Relaxed structures: Fm-3m Mg2Si(111) on R-3m RbHoO2(10-14)

6 cells of Mg2Si(111) on 4 of RbHoO2(10-14), with [1-21] along [20-2-1]; the film is strained by +2.8% and −1.8% in the plane and +0.0% along its normal. The learned potential PET-MAD placed the film on the substrate, for up to three pairs of terminations. DFT then relaxed up to 6 Å on each side of the interface, with the rest of the substrate held and the rest of the film rigid, and the same atoms of each slab alone.

The interface (32 Ho, 84 Mg, 64 O, 32 Rb and 42 Si atoms), relaxed in r2SCAN+rVV10:
254
Lattice="0 7.5995 0 -13.7821 0 0 0 0 57.6" pbc="T T F"
Rb -12.051 4.194 6.721
Rb -8.606 4.194 6.721
Rb -5.16 4.194 6.721
Rb -1.715 4.194 6.721
O -10.34 6.556 7.016
O -6.895 6.556 7.016
O -3.449 6.556 7.016
O -0.004 6.556 7.016
Ho -12.062 0.349 7.282
Ho -8.616 0.349 7.282
Ho -5.17 0.349 7.282
Ho -1.725 0.349 7.282
O -10.339 1.918 7.389
O -6.893 1.918 7.389
O -3.448 1.918 7.389
O -0.002 1.918 7.389
O -12.061 0.527 9.461
O -8.615 0.527 9.461
O -5.17 0.527 9.461
O -1.724 0.527 9.461
Ho -10.338 2.07 9.668
Ho -6.892 2.07 9.668
Ho -3.447 2.07 9.668
Ho -0.001 2.07 9.668
Rb -13.779 5.758 9.67
Rb -10.334 5.758 9.67
Rb -6.888 5.758 9.67
Rb -3.443 5.758 9.67
O -12.061 3.526 9.953
O -8.615 3.526 9.953
O -5.17 3.526 9.953
O -1.724 3.526 9.953
O -10.337 2.098 12.01
O -6.891 2.098 12.01
O -3.446 2.098 12.01
O 0 2.098 12.01
Ho -12.059 3.588 12.262
Ho -8.614 3.588 12.262
Ho -5.168 3.588 12.262
Ho -1.723 3.588 12.262
Rb -12.059 7.388 12.262
Rb -8.614 7.388 12.262
Rb -5.168 7.388 12.262
Rb -1.723 7.388 12.262
O -10.337 5.078 12.514
O -6.891 5.078 12.514
O -3.446 5.078 12.514
O 0 5.078 12.514
O -12.059 3.661 14.552
O -8.614 3.661 14.552
O -5.168 3.661 14.552
O -1.723 3.661 14.552
Rb -10.337 1.351 14.804
Rb -6.891 1.351 14.804
Rb -3.446 1.351 14.804
Rb 0 1.351 14.804
Ho -10.337 5.151 14.804
Ho -6.891 5.151 14.804
Ho -3.446 5.151 14.804
Ho 0 5.151 14.804
O -12.059 6.641 15.056
O -8.614 6.641 15.056
O -5.168 6.641 15.056
O -1.723 6.641 15.056
O -10.337 5.223 17.095
O -6.891 5.223 17.095
O -3.446 5.223 17.095
O 0 5.223 17.095
Rb -12.059 2.913 17.346
Rb -8.614 2.913 17.346
Rb -5.168 2.913 17.346
Rb -1.723 2.913 17.346
Ho -12.059 6.713 17.346
Ho -8.614 6.713 17.346
Ho -5.168 6.713 17.346
Ho -1.723 6.713 17.346
O -10.337 0.603 17.598
O -6.891 0.603 17.598
O -3.446 0.603 17.598
O 0 0.603 17.598
O -12.059 6.785 19.637
O -8.614 6.785 19.637
O -5.168 6.785 19.637
O -1.723 6.785 19.637
Ho -10.337 0.675 19.889
Ho -6.891 0.675 19.889
Ho -3.446 0.675 19.889
Ho 0 0.675 19.889
Rb -10.337 4.475 19.889
Rb -6.891 4.475 19.889
Rb -3.446 4.475 19.889
Rb 0 4.475 19.889
O -12.059 2.165 20.141
O -8.614 2.165 20.141
O -5.168 2.165 20.141
O -1.723 2.165 20.141
O -13.779 0.743 22.186
O -10.327 0.771 22.169
O -6.907 0.789 22.163
O -3.44 0.759 22.172
Ho -12.044 2.193 22.447
Ho -1.734 2.194 22.405
Ho -8.603 2.279 22.407
Ho -5.177 2.261 22.417
Rb -1.724 6.014 22.42
Rb -8.607 6.107 22.431
Rb -12.121 6.04 22.524
Rb -5.14 6.1 22.484
O -3.413 3.682 22.686
O -10.399 3.764 22.722
O -6.887 3.825 22.683
O -13.764 3.599 22.765
O -5.252 2.397 24.601
O -8.59 2.455 24.581
Ho -3.452 3.825 24.933
Ho -10.294 3.871 24.93
Ho -6.884 3.868 24.916
O -1.704 5.132 24.883
Rb -10.231 0.063 24.965
Rb -6.909 0.157 25.035
O -11.887 2.262 24.979
Ho -0.066 3.751 24.99
Rb -0.093 0.022 25.106
Rb -3.553 0.115 25.065
O -1.795 2.243 25.053
O -12.195 5.225 25.277
O -5.091 5.312 25.287
O -8.628 5.36 25.265
Mg -11.521 1.963 27.16
Mg -1.903 1.989 27.222
Mg -12.813 5.582 27.179
Mg -4.628 5.664 27.242
Mg -8.759 5.707 27.267
Mg -6.53 1.999 27.947
Si -8.92 3.182 28.09
Si -1.963 7.055 28.106
Si -4.224 3.22 28.153
Si -13.514 3.257 28.203
Si -11.069 7.092 28.246
Si -6.606 7.063 28.317
Mg -1.967 4.589 29.033
Mg -13.493 0.611 29.116
Mg -4.14 0.623 29.127
Mg -8.933 0.679 29.158
Mg -11.078 4.462 29.202
Mg -6.614 4.602 29.236
Mg -13.487 3.264 30.939
Mg -4.227 3.264 30.916
Mg -1.958 7.074 30.906
Mg -8.861 3.247 30.955
Mg -11.173 7.081 30.973
Mg -6.556 7.108 31.01
Si -13.454 0.731 31.876
Si -8.866 0.733 31.899
Si -4.26 0.736 31.885
Si -11.156 4.523 31.881
Si -6.564 4.519 31.887
Si -1.969 4.536 31.858
Mg -11.157 1.985 32.791
Mg -6.563 1.985 32.791
Mg -1.969 1.985 32.791
Mg -13.454 5.785 32.791
Mg -8.86 5.785 32.791
Mg -4.266 5.785 32.791
Mg -13.454 0.739 34.615
Mg -8.86 0.739 34.615
Mg -4.266 0.739 34.615
Mg -11.157 4.539 34.615
Mg -6.563 4.539 34.615
Mg -1.969 4.539 34.615
Si -11.157 1.995 35.528
Si -6.563 1.995 35.528
Si -1.969 1.995 35.528
Si -13.454 5.795 35.528
Si -8.86 5.795 35.528
Si -4.266 5.795 35.528
Mg -13.454 3.252 36.441
Mg -8.86 3.252 36.441
Mg -4.266 3.252 36.441
Mg -11.157 7.051 36.441
Mg -6.563 7.051 36.441
Mg -1.969 7.051 36.441
Mg -11.157 2.006 38.264
Mg -6.563 2.006 38.264
Mg -1.969 2.006 38.264
Mg -13.454 5.805 38.264
Mg -8.86 5.805 38.264
Mg -4.266 5.805 38.264
Si -13.454 3.262 39.177
Si -8.86 3.262 39.177
Si -4.266 3.262 39.177
Si -11.157 7.062 39.177
Si -6.563 7.062 39.177
Si -1.969 7.062 39.177
Mg -13.454 0.719 40.09
Mg -8.86 0.719 40.09
Mg -4.266 0.719 40.09
Mg -11.157 4.518 40.09
Mg -6.563 4.518 40.09
Mg -1.969 4.518 40.09
Mg -13.454 3.272 41.913
Mg -8.86 3.272 41.913
Mg -4.266 3.272 41.913
Mg -11.157 7.072 41.913
Mg -6.563 7.072 41.913
Mg -1.969 7.072 41.913
Si -13.454 0.729 42.826
Si -8.86 0.729 42.826
Si -4.266 0.729 42.826
Si -11.157 4.528 42.826
Si -6.563 4.528 42.826
Si -1.969 4.528 42.826
Mg -11.157 1.985 43.739
Mg -6.563 1.985 43.739
Mg -1.969 1.985 43.739
Mg -13.454 5.785 43.739
Mg -8.86 5.785 43.739
Mg -4.266 5.785 43.739
Mg -13.454 0.739 45.562
Mg -8.86 0.739 45.562
Mg -4.266 0.739 45.562
Mg -11.157 4.539 45.562
Mg -6.563 4.539 45.562
Mg -1.969 4.539 45.562
Si -11.157 1.994 46.45
Si -6.563 1.994 46.45
Si -1.969 1.994 46.45
Si -13.454 5.794 46.45
Si -8.86 5.794 46.45
Si -4.266 5.794 46.45
Mg -13.452 3.252 47.388
Mg -8.858 3.252 47.388
Mg -4.264 3.252 47.388
Mg -11.155 7.051 47.388
Mg -6.561 7.051 47.388
Mg -1.967 7.051 47.388
Mg -11.156 2.01 49.162
Mg -6.562 2.01 49.162
Mg -1.968 2.01 49.162
Mg -13.453 5.81 49.162
Mg -8.859 5.81 49.162
Mg -4.265 5.81 49.162
Si -13.455 3.28 50.158
Si -8.861 3.28 50.158
Si -4.267 3.28 50.158
Si -11.158 7.08 50.158
Si -6.564 7.08 50.158
Si -1.97 7.08 50.158
Mg -13.453 0.74 50.84
Mg -8.859 0.74 50.84
Mg -4.265 0.74 50.84
Mg -11.156 4.54 50.84
Mg -6.562 4.54 50.84
Mg -1.968 4.54 50.84

The strained slab of Fm-3m Mg2Si(111) alone (84 Mg and 42 Si atoms), relaxed in r2SCAN+rVV10:
126
Lattice="0 7.5995 0 -13.7821 0 0 0 0 38.4" pbc="T T F"
Mg -11.158 2.019 7.539
Mg -6.564 2.019 7.54
Mg -1.97 2.018 7.539
Mg -13.455 5.818 7.54
Mg -8.86 5.818 7.539
Mg -4.267 5.819 7.54
Si -13.457 3.277 8.216
Si -8.863 3.276 8.217
Si -4.269 3.277 8.216
Si -11.16 7.076 8.216
Si -6.566 7.077 8.217
Si -1.972 7.075 8.216
Mg -13.455 0.748 9.212
Mg -8.862 0.747 9.212
Mg -4.267 0.747 9.212
Mg -11.158 4.547 9.212
Mg -6.564 4.548 9.213
Mg -1.97 4.547 9.213
Mg -13.454 3.307 10.986
Mg -8.86 3.307 10.986
Mg -4.267 3.307 10.986
Mg -11.158 7.106 10.986
Mg -6.564 7.107 10.986
Mg -1.969 7.106 10.986
Si -13.456 0.765 11.922
Si -8.862 0.765 11.922
Si -4.268 0.765 11.922
Si -11.159 4.565 11.922
Si -6.565 4.565 11.922
Si -1.971 4.564 11.922
Mg -11.159 2.02 12.813
Mg -6.565 2.02 12.813
Mg -1.971 2.02 12.813
Mg -13.456 5.819 12.813
Mg -8.862 5.819 12.813
Mg -4.268 5.819 12.813
Mg -13.457 0.774 14.636
Mg -8.863 0.774 14.636
Mg -4.268 0.774 14.636
Mg -11.159 4.573 14.636
Mg -6.566 4.573 14.636
Mg -1.971 4.573 14.636
Si -11.159 2.03 15.549
Si -6.565 2.03 15.549
Si -1.971 2.03 15.549
Si -13.456 5.829 15.549
Si -8.862 5.829 15.549
Si -4.268 5.829 15.549
Mg -13.456 3.286 16.462
Mg -8.862 3.286 16.462
Mg -4.268 3.286 16.462
Mg -11.159 7.086 16.462
Mg -6.565 7.086 16.462
Mg -1.971 7.086 16.462
Mg -11.159 2.04 18.285
Mg -6.566 2.04 18.285
Mg -1.971 2.04 18.285
Mg -13.457 5.84 18.285
Mg -8.863 5.84 18.285
Mg -4.268 5.84 18.285
Si -13.456 3.296 19.198
Si -8.862 3.296 19.198
Si -4.268 3.296 19.198
Si -11.159 7.096 19.198
Si -6.565 7.096 19.198
Si -1.971 7.096 19.198
Mg -13.456 0.753 20.111
Mg -8.862 0.753 20.111
Mg -4.268 0.753 20.111
Mg -11.159 4.553 20.111
Mg -6.565 4.553 20.111
Mg -1.971 4.553 20.111
Mg -13.457 3.307 21.934
Mg -8.863 3.307 21.934
Mg -4.268 3.307 21.934
Mg -11.159 7.106 21.934
Mg -6.566 7.106 21.934
Mg -1.971 7.106 21.934
Si -13.456 0.763 22.847
Si -8.862 0.763 22.847
Si -4.268 0.763 22.847
Si -11.159 4.563 22.847
Si -6.565 4.563 22.847
Si -1.971 4.563 22.847
Mg -11.159 2.02 23.76
Mg -6.565 2.02 23.76
Mg -1.971 2.02 23.76
Mg -13.456 5.819 23.76
Mg -8.862 5.819 23.76
Mg -4.268 5.819 23.76
Mg -13.457 0.774 25.583
Mg -8.863 0.774 25.583
Mg -4.268 0.774 25.583
Mg -11.159 4.573 25.583
Mg -6.566 4.573 25.583
Mg -1.971 4.573 25.583
Si -11.159 2.029 26.471
Si -6.565 2.029 26.471
Si -1.971 2.029 26.471
Si -13.456 5.828 26.471
Si -8.862 5.828 26.471
Si -4.268 5.828 26.471
Mg -13.455 3.286 27.409
Mg -8.861 3.286 27.409
Mg -4.267 3.286 27.409
Mg -11.158 7.086 27.409
Mg -6.564 7.086 27.409
Mg -1.97 7.086 27.409
Mg -11.158 2.044 29.183
Mg -6.564 2.044 29.183
Mg -1.97 2.044 29.183
Mg -13.455 5.844 29.183
Mg -8.861 5.844 29.183
Mg -4.267 5.844 29.183
Si -13.457 3.315 30.18
Si -8.863 3.315 30.18
Si -4.269 3.315 30.18
Si -11.16 7.115 30.18
Si -6.566 7.115 30.18
Si -1.972 7.115 30.18
Mg -13.455 0.775 30.861
Mg -8.861 0.775 30.861
Mg -4.267 0.775 30.861
Mg -11.158 4.575 30.861
Mg -6.564 4.575 30.861
Mg -1.97 4.575 30.861
